Relaxed surfaces of Ti3NbIn2N2 (P3m1)

Miller indices refer to the conventional cell with roughly a = 3.1 Å, c = 14.1 Å. A slab's termination, or an adsorbate's site, needn't be the most stable one. Unless it was free, the lattice is the bulk crystal's, which may come from another functional.

A (0001) slab (2 In, 2 N, 1 Nb and 3 Ti atoms, net moment 0.1 μB), relaxed in r2SCAN with the first 4 atoms held:
8
Lattice="3.0847 0 0 -1.5423 2.6714 0 0 0 26.5438" pbc="T T F"
In 0 1.781 6.09
Ti 0 0 8.525
N 1.542 0.89 9.629
Ti 0 1.781 10.74
In 0 0 13.121
Nb 0 1.781 15.566
N 1.542 0.89 16.885
Ti 0 0 17.876

A (0001) slab with CO added as an adsorbate (1 C, 8 In, 8 N, 4 Nb, 1 O and 12 Ti atoms), relaxed in r2SCAN with the first 16 atoms held:
34
Lattice="6.1693 0 0 -3.0847 5.3428 0 0 0 26.5438" pbc="T T F"
In 0 1.781 6.09
In 3.085 1.781 6.09
In -1.542 4.452 6.09
In 1.542 4.452 6.09
Ti 0 0 8.525
Ti 3.085 0 8.525
Ti -1.542 2.671 8.525
Ti 1.542 2.671 8.525
N 1.542 0.89 9.629
N 4.627 0.89 9.629
N 0 3.562 9.629
N 3.085 3.562 9.629
Ti 0 1.781 10.74
Ti 3.085 1.781 10.74
Ti -1.542 4.452 10.74
Ti 1.542 4.452 10.74
In 3.075 0.007 13.12
In 6.169 0 13.125
In -1.54 2.673 13.13
In 1.544 2.66 13.12
Nb 1.524 4.442 15.532
Nb 0.023 1.767 15.576
Nb 3.075 1.776 15.573
Nb -1.543 4.479 15.576
N 4.625 0.89 16.845
N 3.083 3.56 16.845
N 1.536 0.887 16.93
N -0.003 3.56 16.859
Ti -1.521 2.684 17.85
Ti 1.563 2.733 17.962
Ti 0.064 5.33 17.962
Ti 2.952 5.266 17.954
C 1.638 4.507 19.194
O 0.548 3.878 19.55

A (0001) slab with H added as an adsorbate (1 H, 8 In, 8 N, 4 Nb and 12 Ti atoms), relaxed in r2SCAN with the first 16 atoms held:
33
Lattice="6.1693 0 0 -3.0847 5.3428 0 0 0 26.5438" pbc="T T F"
In 0 1.781 6.09
In 3.085 1.781 6.09
In -1.542 4.452 6.09
In 1.542 4.452 6.09
Ti 0 0 8.525
Ti 3.085 0 8.525
Ti -1.542 2.671 8.525
Ti 1.542 2.671 8.525
N 1.542 0.89 9.629
N 4.627 0.89 9.629
N 0 3.562 9.629
N 3.085 3.562 9.629
Ti 0 1.781 10.74
Ti 3.085 1.781 10.74
Ti -1.542 4.452 10.74
Ti 1.542 4.452 10.74
In 3.086 0.001 13.115
In 6.168 0.001 13.115
In 1.542 2.671 13.122
In 4.627 2.67 13.115
Nb -1.542 4.452 15.547
Nb -0.006 1.777 15.565
Nb 3.091 1.777 15.565
Nb 1.542 4.46 15.565
N 1.542 0.894 16.861
N 4.627 0.89 16.865
N 0.003 3.56 16.861
N 3.082 3.56 16.861
Ti -1.542 2.687 17.859
Ti 1.542 2.671 17.859
Ti -3.071 5.335 17.859
Ti -0.014 5.335 17.859
H -1.542 4.452 18.844
